Relaxed structures from a DFT study of these cases:
- tetrakis(tert-butoxo)hafnium adsorbed on a full inhibitor layer of butylphosphonic acid (bound by BuPO3H2 → PC4H10O3* + ½ H2; 5.4 per nm²) on bare W(110)
- the reaction [C4H10O3P]H* + Hf(OtBu)4 → [C4H10O3P]Hf(OtBu)3* + tBuOH (Hf(OtBu)4 = tetrakis(tert-butoxo)hafnium) at a full inhibitor layer of butylphosphonic acid (bound by BuPO3H2 → PC4H10O3* + ½ H2; 5.4 per nm²) on bare W(110)
- the reaction Hf(OtBu)4 → C16H35HfO4* + H* (by C-H scission; Hf(OtBu)4 = tetrakis(tert-butoxo)hafnium) at a full inhibitor layer of butylphosphonic acid (bound by BuPO3H2 → PC4H10O3* + ½ H2; 5.4 per nm²) on bare W(110)
- the reaction Hf(OtBu)4 → Hf(OtBu)3* + OtBu* (Hf(OtBu)4 = tetrakis(tert-butoxo)hafnium) at a full inhibitor layer of butylphosphonic acid (bound by BuPO3H2 → PC4H10O3* + ½ H2; 5.4 per nm²) on bare W(110)
- tetrakis(tert-butoxo)hafnium adsorbed on a full inhibitor layer of butylphosphonic acid (bound by BuPO3H2 → PC4H10O3* + ½ H2; 5.4 per nm²), less one molecule per cell, on bare W(110)
- the reaction [C4H10O3P]H* + Hf(OtBu)4 → [C4H10O3P]Hf(OtBu)3* + tBuOH (Hf(OtBu)4 = tetrakis(tert-butoxo)hafnium) at a full inhibitor layer of butylphosphonic acid (bound by BuPO3H2 → PC4H10O3* + ½ H2; 5.4 per nm²), less one molecule per cell, on bare W(110)
- the reaction Hf(OtBu)4 → C16H35HfO4* + H* (by C-H scission; Hf(OtBu)4 = tetrakis(tert-butoxo)hafnium) at a full inhibitor layer of butylphosphonic acid (bound by BuPO3H2 → PC4H10O3* + ½ H2; 5.4 per nm²), less one molecule per cell, on bare W(110)
- the reaction Hf(OtBu)4 → Hf(OtBu)3* + OtBu* (Hf(OtBu)4 = tetrakis(tert-butoxo)hafnium) at a full inhibitor layer of butylphosphonic acid (bound by BuPO3H2 → PC4H10O3* + ½ H2; 5.4 per nm²), less one molecule per cell, on bare W(110)

They can include metastable forms and reference structures, such as a clean host or a free molecule. Learned potentials proposed many of the starting structures, and made any amorphous part.

A slab (C44H106HfO25P7W84), relaxed in r2SCAN+rVV10 with the first 42 atoms held:
267
Lattice="12.9382 0 0 -5.9863 11.47 0 0 0 35" pbc="T T F"
W 3.862 0.273 6
W 11.586 0.819 6
W 6.373 1.365 6
W 1.159 1.912 6
W 8.883 2.458 6
W 3.669 3.004 6
W -1.545 3.55 6
W 6.179 4.096 6
W 0.965 4.643 6
W 8.69 5.189 6
W 3.476 5.735 6
W -1.738 6.281 6
W 5.986 6.827 6
W 0.772 7.374 6
W 8.497 7.92 6
W 3.283 8.466 6
W -1.931 9.012 6
W 5.793 9.558 6
W 0.579 10.104 6
W -4.635 10.651 6
W 3.09 11.197 6
W 0 0 8.235
W 7.724 0.546 8.235
W 2.51 1.092 8.235
W 10.235 1.639 8.235
W 5.021 2.185 8.235
W -0.193 2.731 8.235
W 7.531 3.277 8.235
W 2.317 3.823 8.235
W 10.042 4.37 8.235
W 4.828 4.916 8.235
W -0.386 5.462 8.235
W 7.338 6.008 8.235
W 2.124 6.554 8.235
W -3.09 7.101 8.235
W 4.635 7.647 8.235
W -0.579 8.193 8.235
W 7.145 8.739 8.235
W 1.931 9.285 8.235
W -3.283 9.832 8.235
W 4.441 10.378 8.235
W -0.772 10.924 8.235
W -1.541 3.548 10.438
W -1.935 9.016 10.449
W 3.862 0.283 10.469
W 11.586 0.826 10.471
W 6.373 1.367 10.476
W 1.154 1.909 10.476
W 8.894 2.46 10.461
W 3.664 3.014 10.483
W 6.182 4.1 10.48
W 0.971 4.64 10.479
W 8.691 5.19 10.474
W 3.481 5.737 10.485
W -1.727 6.283 10.451
W 5.98 6.82 10.487
W 0.788 7.392 10.464
W 8.486 7.909 10.458
W 3.287 8.459 10.478
W 5.786 9.552 10.489
W 0.573 10.103 10.462
W -4.648 10.653 10.462
W 3.079 11.183 10.458
W 7.728 0.553 12.636
W 10.237 1.64 12.571
W 10.061 4.371 12.642
W -0.397 5.453 12.552
W -3.055 7.114 12.633
W -3.309 9.813 12.586
W -0.788 10.923 12.642
W 0.003 0.031 12.681
W 2.538 1.06 12.663
W 5.045 2.192 12.679
W -0.216 2.735 12.704
W 7.567 3.277 12.652
W 2.331 3.826 12.657
W 4.844 4.913 12.739
W 7.374 6.001 12.694
W 2.067 6.565 12.681
W 4.609 7.616 12.696
W -0.585 8.185 12.667
W 7.123 8.728 12.684
W 1.934 9.326 12.679
W 4.44 10.377 12.657
O 5.206 2.198 14.81
O 4.99 5.032 14.845
O -3.007 7.124 14.797
O -0.485 8.153 14.793
O 7.028 8.859 14.848
O 1.828 9.297 14.785
O 6.878 11.428 14.805
O 2.766 0.827 14.899
O -0.189 2.722 14.851
O 7.595 3.182 14.871
O 7.623 6.012 14.854
O 1.639 6.775 14.944
O 4.539 7.518 14.906
O -3.25 9.811 14.869
O -0.967 10.924 14.86
O 9.751 4.591 14.985
O 4.744 10.096 14.983
H 2.73 2.556 15.06
O 2.291 3.45 15.056
H 9.044 3.884 15.069
H -2.921 8.893 15.063
H 4.405 9.162 15.104
H 6.639 0.013 15.178
O 7.316 0.734 15.158
P 9.051 6.016 15.343
P 0.958 8.152 15.291
P 6.336 10.12 15.325
P -2.398 11.096 15.341
P 6.601 2.163 15.392
H 0.902 5.62 15.488
P 0.826 3.399 15.71
P 4.705 6.232 15.729
H 2.63 6.253 15.997
O 0.5 4.868 16.066
O 3.401 5.997 16.586
H 6.645 7.151 16.689
H -1.555 6.081 16.826
H 1.022 1.48 17.036
H 11.586 0.756 17.059
H 6.461 5.463 17.098
C 9.238 6.102 17.133
C 5.926 6.414 17.051
C 0.924 8.326 17.088
H 2.358 9.92 17.102
C 6.364 10.208 17.118
C 6.364 2.395 17.155
H 5.689 3.259 17.2
C -2.421 11.021 17.151
C 0.99 2.549 17.27
H 0.053 8.951 17.316
H -3.749 9.331 17.253
H -2.205 4.594 17.45
H 9.029 7.137 17.421
H 3.048 8.339 17.398
H 7.407 10.389 17.4
H 2.873 0.324 17.495
H 5.784 1.543 17.527
H 8.256 3.357 17.543
C -2.282 5.684 17.539
H 0.742 7.343 17.534
H -2.069 8.911 17.482
H 6.083 9.238 17.534
H 4.42 11.032 17.546
H -1.424 11.304 17.498
H 3.119 2.727 17.559
H 8.493 5.481 17.634
C 2.195 8.98 17.636
C -2.826 9.663 17.736
C 5.47 11.321 17.663
H 0.057 2.732 17.816
C 7.588 2.637 18.03
H 8.166 1.713 18.138
C 2.199 3.006 18.085
H 2.217 4.1 18.141
H 4.731 7.675 18.347
C 5.377 6.794 18.425
H 0.126 5.336 18.818
H 4.731 5.993 18.801
H 10.847 2.131 19.048
C -1.899 6.109 18.953
H -1.643 7.175 18.958
C 11.751 0.163 19.124
H 7.118 7.894 19.064
C 2.15 9.241 19.139
H -0.145 0.493 19.217
H 6.499 4.034 19.227
C -3.043 9.703 19.248
H 1.38 9.993 19.349
H 2.172 1.326 19.437
C 7.159 3.173 19.394
C 6.476 7.088 19.443
H 3.103 9.693 19.443
C 2.207 2.421 19.49
C -0.733 5.293 19.495
H -3.869 10.391 19.472
H -1.021 4.242 19.596
H -2.759 6.005 19.622
H 7.128 6.213 19.55
H -3.376 8.714 19.578
H 9.781 0.87 19.651
C 10.814 1.229 19.666
H 2.592 7.197 19.717
H 5.682 10.717 19.723
H 4.346 2.56 19.757
H 8.988 4.261 19.807
H 0.882 7.606 19.805
H -0.966 9.446 19.825
H -1.493 11.131 19.818
H 6.539 2.419 19.893
H 1.292 2.726 20.011
C 1.888 7.994 19.974
C -1.809 10.109 20.045
C 3.433 2.855 20.278
C 8.3 3.576 20.311
H 3.46 3.943 20.393
H -0.409 5.643 20.478
H 8.875 2.713 20.644
H 11.047 1.514 20.695
H 5.254 8.353 20.713
C 5.908 7.479 20.801
H 7.747 0.493 20.903
H 1.985 8.197 21.042
H -1.998 10.059 21.119
H 7.932 4.073 21.21
H 5.311 6.666 21.223
H 3.46 2.41 21.275
H 6.697 7.721 21.516
H 0.136 1.028 21.621
H 8.939 6.292 21.572
H 0.834 10.667 21.677
H 3.942 10.977 21.698
C 7.27 0.18 21.833
H -0.004 3.561 21.802
H -2.312 6.563 22.039
H 6.478 0.894 22.071
H 1.737 0.984 22.374
C -3.349 6.653 22.37
H 1.634 3.598 22.48
H -3.568 7.71 22.546
H 3.098 9.639 22.496
C 0.664 0.993 22.575
C 3.456 10.663 22.623
C 0.574 3.504 22.726
C 8.294 0.141 22.962
H 0.396 0.063 23.082
O 8.82 1.446 23.122
H 7.269 5.492 23.275
C 0.281 2.19 23.442
H 0.286 4.347 23.358
O 9.701 4.483 23.361
H 4.201 10.674 23.422
C 9.37 5.835 23.639
O 11.827 2.126 23.689
Hf 10.016 2.685 24.001
C 7.906 5.891 24.066
H 1.205 10.197 24.189
H 7.595 6.917 24.274
C 1.64 11.195 24.27
H -1.616 6.281 24.45
H 6.836 0.432 24.529
H 2.087 2.19 24.643
C 1.006 2.132 24.783
C -2.662 6.335 24.761
H 7.756 5.294 24.969
H -2.892 7.369 25.023
H 2.374 11.188 25.08
H 0.772 1.198 25.298
H 0.693 2.966 25.415
H -2.793 5.714 25.651
O 9.703 2.643 25.891
H 10.243 0.242 26.855
H 11.669 1.282 27.004
H 7.937 1.207 27.215
C 9.79 2.313 27.265
C 10.675 1.078 27.407
H 7.752 2.914 27.643
H -1.544 3.72 27.599
C 8.381 2.032 27.774
H 9.775 4.384 27.877
C 10.403 3.501 28.001
H 10.777 0.786 28.454
H 8.394 1.768 28.834
H 10.499 3.292 29.068

A slab (C44H106HfO25P7W84), relaxed in r2SCAN+rVV10 with the first 42 atoms held:
267
Lattice="12.9382 0 0 -5.9863 11.47 0 0 0 35" pbc="T T F"
W 3.862 0.273 6
W 11.586 0.819 6
W 6.373 1.365 6
W 1.159 1.912 6
W 8.883 2.458 6
W 3.669 3.004 6
W -1.545 3.55 6
W 6.179 4.096 6
W 0.965 4.643 6
W 8.69 5.189 6
W 3.476 5.735 6
W -1.738 6.281 6
W 5.986 6.827 6
W 0.772 7.374 6
W 8.497 7.92 6
W 3.283 8.466 6
W -1.931 9.012 6
W 5.793 9.558 6
W 0.579 10.104 6
W -4.635 10.651 6
W 3.09 11.197 6
W 0 0 8.235
W 7.724 0.546 8.235
W 2.51 1.092 8.235
W 10.235 1.639 8.235
W 5.021 2.185 8.235
W -0.193 2.731 8.235
W 7.531 3.277 8.235
W 2.317 3.823 8.235
W 10.042 4.37 8.235
W 4.828 4.916 8.235
W -0.386 5.462 8.235
W 7.338 6.008 8.235
W 2.124 6.554 8.235
W -3.09 7.101 8.235
W 4.635 7.647 8.235
W -0.579 8.193 8.235
W 7.145 8.739 8.235
W 1.931 9.285 8.235
W -3.283 9.832 8.235
W 4.441 10.378 8.235
W -0.772 10.924 8.235
W -1.535 3.549 10.442
W 3.858 0.286 10.484
W 11.574 0.812 10.46
W 6.371 1.363 10.485
W 1.146 1.907 10.454
W 8.899 2.458 10.463
W 3.666 3.007 10.479
W 6.185 4.095 10.481
W 0.981 4.657 10.461
W 8.697 5.188 10.48
W 3.492 5.744 10.46
W -1.727 6.285 10.461
W 5.985 6.817 10.486
W 0.785 7.398 10.466
W 8.487 7.91 10.462
W 3.282 8.458 10.477
W -1.941 9.021 10.457
W 5.788 9.55 10.491
W 0.566 10.103 10.468
W -4.645 10.659 10.476
W 3.072 11.181 10.461
W 7.73 0.537 12.632
W 10.256 1.638 12.577
W -0.188 2.743 12.597
W 7.579 3.262 12.648
W 2.312 3.825 12.583
W -0.384 5.438 12.573
W -3.057 7.117 12.644
W -3.318 9.82 12.597
W -0.001 0.054 12.687
W 2.524 1.108 12.73
W 5.043 2.186 12.709
W 10.08 4.367 12.667
W 4.834 4.899 12.725
W 7.38 5.999 12.695
W 2.073 6.543 12.675
W 4.597 7.608 12.686
W -0.588 8.189 12.676
W 7.11 8.724 12.691
W 1.939 9.31 12.698
W 4.44 10.369 12.655
W -0.794 10.923 12.668
O 2.726 0.82 14.791
O 5.23 2.221 14.835
O 7.629 3.159 14.823
O 5.035 5.028 14.801
O 7.604 6.001 14.841
O 1.61 6.621 14.797
O -3.028 7.124 14.799
O -0.455 8.113 14.783
O 1.872 9.166 14.79
O 6.868 11.428 14.783
O 4.452 7.489 14.876
O 6.994 8.864 14.868
O -3.277 9.813 14.95
O 4.727 10.082 14.941
O -1.01 10.93 14.903
O 9.747 4.599 14.984
H 9.051 3.881 15.081
H -2.905 8.914 15.128
H 4.383 9.152 15.079
P 1.003 7.984 15.237
H 6.561 0.055 15.25
O 7.279 0.74 15.27
P 9.03 6.014 15.342
P 6.313 10.137 15.333
P 6.618 2.198 15.432
P -2.451 11.142 15.353
P 4.618 6.19 15.682
H 2.509 5.981 15.807
H 10.651 0.894 15.87
O 3.29 5.821 16.443
H 6.502 7.162 16.65
C 10.594 0.83 16.961
C 5.763 6.459 17.04
C 1.047 8.015 17.038
H 9.352 2.602 17.066
C 9.14 6.084 17.13
H -1.934 7.127 17.102
C 6.278 10.327 17.119
C -2.589 11.374 17.132
H 9.782 0.122 17.175
H 2.466 0.472 17.238
H -0.22 0.969 17.217
C 6.51 2.609 17.192
H 6.287 5.516 17.211
H 0.056 9.919 17.16
H 1.795 10.021 17.2
H 11.081 2.909 17.312
H 7.181 3.466 17.312
H -1.746 5.389 17.258
H 1.991 7.551 17.343
H 4.201 0.606 17.385
H 5.494 2.988 17.35
H 0.216 7.396 17.398
C 11.911 0.299 17.526
C 10.268 2.209 17.515
H 8.681 5.18 17.543
H 8.54 6.935 17.468
H 5.555 9.613 17.526
H 7.264 10.046 17.505
C -2.347 6.24 17.593
C 0.947 9.44 17.576
H 7.762 1.001 17.93
H -3.488 9.582 17.939
H -1.738 9.542 17.965
C -2.599 10.201 18.11
C 6.868 1.552 18.235
H 3.08 4.057 18.17
H 4.586 7.892 18.16
H 6.063 0.813 18.308
O 0.22 3.734 18.284
C 5.148 6.968 18.34
H 11.87 0.339 18.619
H 10.124 2.181 18.599
H 4.416 6.248 18.716
H 1.183 6.171 18.864
H 2.868 2.507 18.967
H 6.925 7.97 19.031
C 2.828 3.59 19.129
C -2.238 6.381 19.108
C 0.922 9.486 19.099
H 3.044 9.853 19.275
P 1.111 4.044 19.409
H -1.216 6.687 19.361
H -2.892 7.195 19.44
C 6.218 7.215 19.4
H 0.583 10.47 19.426
H 7.995 2.839 19.52
H -1.95 4.279 19.511
H 6.803 6.296 19.535
H 0.178 8.77 19.469
C -2.605 10.747 19.538
C 7.103 2.205 19.595
H 2.604 8.169 19.563
H -3.439 11.451 19.638
O 1.206 5.663 19.687
C 2.283 9.202 19.72
H -1.694 11.342 19.68
H 6.27 2.878 19.815
H 4.766 4.259 19.795
H 9.322 4.823 19.754
C -2.566 5.106 19.872
C 3.792 4.023 20.24
H 0.38 0.823 20.383
H 8.077 0.507 20.52
H 10.819 1.324 20.558
H 5.065 8.579 20.634
H -1.869 8.983 20.563
H -3.627 9.126 20.557
C -2.695 9.693 20.629
C 7.275 1.215 20.735
H 3.447 4.961 20.691
C 5.645 7.657 20.739
H 7.067 10.569 20.723
O 0.711 3.553 20.813
H 2.281 9.388 20.797
H 4.564 11.058 20.813
H 6.359 0.641 20.904
H 4.4 2.071 20.896
H -2.38 5.231 20.941
H 4.978 6.892 21.146
C 0.28 0.08 21.177
C 10.759 0.538 21.313
C 3.998 2.989 21.34
H 1.06 5.836 21.476
H 6.433 7.837 21.474
H 0.292 8.066 21.545
H -2.664 10.151 21.621
H 1.215 0.048 21.74
H 7.52 1.725 21.668
H 3.033 2.719 21.78
H 9.928 0.763 21.981
H 5.888 3.833 21.993
H 2.749 7.474 21.989
C 12.063 0.463 22.097
H 9.099 3.776 22.154
C 4.936 3.505 22.422
O 0.922 5.638 22.423
O -0.606 1.742 22.639
C 0.062 7.875 22.596
H -0.953 7.48 22.663
Hf 0.037 3.55 22.751
H 9.494 6.214 22.781
H 4.491 4.361 22.936
H 5.687 9.945 22.867
C 2.49 7.344 23.041
H 0.106 8.828 23.129
H 5.157 2.743 23.172
C 9.166 3.512 23.212
C 1.048 6.881 23.186
C 5.94 10.938 23.246
H 9.57 2.502 23.289
O -1.571 4.447 23.358
H 3.166 6.605 23.476
H 2.641 8.299 23.549
H 8.159 3.523 23.638
C 9.546 5.914 23.83
H 6.871 10.865 23.81
H 1.745 0.726 23.942
H 3.319 1.536 23.933
C 10.079 4.488 23.948
H 5.149 11.262 23.926
O 1.362 3.325 24.146
H 8.546 5.99 24.261
H -2.736 6.61 24.357
C 2.476 1.246 24.562
C 0.719 6.556 24.629
H -0.306 6.194 24.714
H 1.392 5.788 25.008
C 1.833 2.482 25.187
H 0.828 7.457 25.235
H 2.835 0.559 25.331
H 3.672 3.6 25.343
C 10.205 4.083 25.414
H -0.086 1.537 25.471
H 10.598 3.067 25.487
H 9.236 4.119 25.916
H -2.048 4.755 25.936
C 2.862 3.267 25.994
C 0.652 2.081 26.066
H 0.177 2.972 26.481
H 2.399 4.144 26.45
H 3.286 2.65 26.789
H 0.973 1.442 26.891

A slab (C40H96HfO24P7W84), relaxed in r2SCAN+rVV10 with the first 42 atoms held:
252
Lattice="12.9382 0 0 -5.9863 11.47 0 0 0 35" pbc="T T F"
W 3.862 0.273 6
W 11.586 0.819 6
W 6.373 1.365 6
W 1.159 1.912 6
W 8.883 2.458 6
W 3.669 3.004 6
W -1.545 3.55 6
W 6.179 4.096 6
W 0.965 4.643 6
W 8.69 5.189 6
W 3.476 5.735 6
W -1.738 6.281 6
W 5.986 6.827 6
W 0.772 7.374 6
W 8.497 7.92 6
W 3.283 8.466 6
W -1.931 9.012 6
W 5.793 9.558 6
W 0.579 10.104 6
W -4.635 10.651 6
W 3.09 11.197 6
W 0 0 8.235
W 7.724 0.546 8.235
W 2.51 1.092 8.235
W 10.235 1.639 8.235
W 5.021 2.185 8.235
W -0.193 2.731 8.235
W 7.531 3.277 8.235
W 2.317 3.823 8.235
W 10.042 4.37 8.235
W 4.828 4.916 8.235
W -0.386 5.462 8.235
W 7.338 6.008 8.235
W 2.124 6.554 8.235
W -3.09 7.101 8.235
W 4.635 7.647 8.235
W -0.579 8.193 8.235
W 7.145 8.739 8.235
W 1.931 9.285 8.235
W -3.283 9.832 8.235
W 4.441 10.378 8.235
W -0.772 10.924 8.235
W -1.534 3.549 10.441
W 3.858 0.285 10.484
W 11.575 0.813 10.461
W 6.369 1.362 10.486
W 1.147 1.907 10.454
W 8.897 2.457 10.462
W 3.666 3.007 10.48
W 6.185 4.094 10.478
W 0.982 4.657 10.461
W 8.696 5.188 10.478
W 3.494 5.743 10.46
W -1.725 6.286 10.46
W 5.986 6.816 10.485
W 0.785 7.398 10.466
W 8.487 7.911 10.459
W 3.282 8.458 10.478
W -1.939 9.021 10.456
W 5.786 9.55 10.49
W 0.566 10.103 10.471
W -4.646 10.66 10.474
W 3.072 11.18 10.463
W 7.729 0.534 12.636
W 10.257 1.639 12.575
W -0.187 2.744 12.598
W 7.577 3.261 12.64
W 2.313 3.827 12.586
W -0.383 5.437 12.573
W -3.057 7.115 12.638
W -3.319 9.819 12.593
W -0.004 0.054 12.686
W 2.523 1.111 12.73
W 5.045 2.185 12.711
W 10.08 4.367 12.665
W 4.837 4.894 12.725
W 7.381 5.998 12.69
W 2.075 6.545 12.676
W 4.599 7.609 12.689
W -0.586 8.189 12.679
W 7.11 8.723 12.685
W 1.941 9.313 12.704
W 4.438 10.368 12.658
W -0.798 10.924 12.671
O 2.718 0.821 14.789
O 5.242 2.211 14.84
O 7.637 3.153 14.815
O 5.065 5.025 14.796
O 7.604 6.005 14.848
O 1.613 6.63 14.791
O -3.03 7.122 14.79
O -0.45 8.113 14.783
O 7.005 8.857 14.844
O 1.869 9.172 14.794
O 6.862 11.429 14.791
O 4.468 7.486 14.872
O -3.291 9.806 14.902
O -1.029 10.933 14.93
O 9.731 4.586 14.975
O 4.744 10.083 14.993
H 9.015 3.88 15.058
H -2.932 8.905 15.101
H 4.397 9.152 15.112
H 6.596 0.034 15.26
O 7.302 0.73 15.252
P 9.031 6.012 15.339
P 1.005 7.989 15.256
P 6.337 10.125 15.34
P 6.634 2.184 15.424
P -2.478 11.131 15.353
P 4.625 6.182 15.674
H 2.506 5.991 15.775
O 3.289 5.801 16.405
H 10.249 0.401 16.556
H 6.552 7.061 16.663
H -1.64 6.481 16.764
C 1.053 7.994 17.048
H -0.225 0.9 17.051
H 10.892 2.686 17.142
C 9.216 6.071 17.121
C 5.73 6.466 17.061
H -0.019 9.853 17.149
C 6.441 10.253 17.129
C -2.735 11.279 17.129
H 2.279 0.311 17.187
C 6.545 2.595 17.18
H 5.615 3.166 17.28
H -1.961 4.848 17.294
H 1.707 10.022 17.332
H 7.363 3.303 17.354
H 6.15 5.501 17.362
H 0.278 7.311 17.409
H 2.014 7.575 17.354
H 7.465 9.966 17.387
H 3.979 0.54 17.493
C -2.235 5.891 17.469
H 8.846 7.044 17.464
C 12.118 0.194 17.64
C 10.643 0.584 17.56
H 8.589 5.307 17.59
H -3.446 9.296 17.599
C 0.855 9.395 17.62
H 5.78 9.515 17.585
C 10.446 2.05 17.917
H -0.225 2.929 17.888
O 0.685 3.256 17.923
H 4.591 8.091 17.925
H 9.39 2.327 17.966
H -1.773 9.553 18.039
C -2.753 10.037 18.015
H 5.765 0.803 18.118
H 7.508 0.888 18.107
H 3.016 4.338 18.102
C 6.605 1.494 18.236
H 4.079 11.417 18.242
C 5.075 7.163 18.252
H 4.264 6.55 18.647
H 12.456 0.28 18.68
H 3.495 2.796 18.81
H 10.885 2.291 18.894
C -1.882 6.293 18.893
H 6.955 7.972 18.914
C 2.999 3.75 19.025
H -2.033 7.369 18.999
H -0.817 6.105 19.055
C 0.703 9.385 19.139
P 1.289 3.374 19.378
C 6.091 7.459 19.352
H -0.014 8.607 19.425
C -3.186 10.414 19.431
H -4.178 10.878 19.39
H 0.27 10.333 19.464
C 6.576 2.121 19.628
H 5.792 2.885 19.649
H 2.448 8.178 19.618
H 2.756 9.915 19.584
H 6.477 6.507 19.741
H 7.518 2.658 19.783
H 4.717 4.746 19.815
H -2.518 11.202 19.8
H 10.389 4.471 19.858
H 9.198 5.778 19.915
C 2.021 9.153 19.864
C -2.67 5.552 19.961
H -3.829 8.436 20.059
H 5.187 9.271 20.126
O 1.092 2.106 20.214
O 0.621 4.465 20.219
C 3.706 4.499 20.158
H 3.199 5.455 20.328
C -3.195 9.253 20.414
C 5.525 8.296 20.49
H -2.191 8.85 20.568
H 5.37 0.652 20.671
H 7.106 0.361 20.786
H 9.437 0.993 20.841
C 6.344 1.14 20.766
H 1.901 9.19 20.948
H -2.322 5.814 20.963
H 4.665 7.806 20.953
H 4.104 2.705 21.285
H 8.787 3.407 21.315
H 6.273 8.473 21.266
H -3.575 9.568 21.385
C 3.816 3.743 21.475
H 0.294 6.933 21.623
H 6.364 1.649 21.733
O 11.261 2.632 21.778
H 2.921 0.619 21.886
C 9.691 0.859 21.896
Hf 0.163 3.162 21.933
H -5.386 11.081 21.873
H 10.51 0.14 21.963
H 2.839 3.69 21.973
H 5.814 4.4 21.991
H 1.92 6.515 22.172
H 8.823 0.45 22.415
C 9.032 3.248 22.366
C 4.809 4.397 22.425
C 10.121 2.19 22.504
C 0.951 6.904 22.495
H 4.535 5.436 22.625
H 9.38 4.196 22.781
H 8.127 2.946 22.897
H 1.091 7.921 22.869
C 2.943 0.542 22.975
C -5.343 11.007 22.962
O 0.982 1.892 23.129
O 0.168 4.717 23.062
H -1.684 6.591 23.17
H -4.956 10.021 23.235
H -2.583 11.061 23.254
H 3.559 1.354 23.368
H 4.857 3.873 23.381
H 6.581 11.094 23.355
C 1.524 0.652 23.526
C 0.357 6.011 23.582
C 10.492 2.018 23.974
C -1.003 6.548 24.024
H 11.288 1.282 24.083
H 10.847 2.967 24.384
H 2.265 5.494 24.447
H -0.912 7.551 24.445
H 9.628 1.689 24.556
H -1.437 5.89 24.779
C 1.307 5.906 24.772
C 1.536 0.607 25.051
H 1.485 6.884 25.224
H 0.521 0.714 25.438
H 2.141 1.426 25.444
H -4.037 11.132 25.412
H 0.887 5.241 25.528
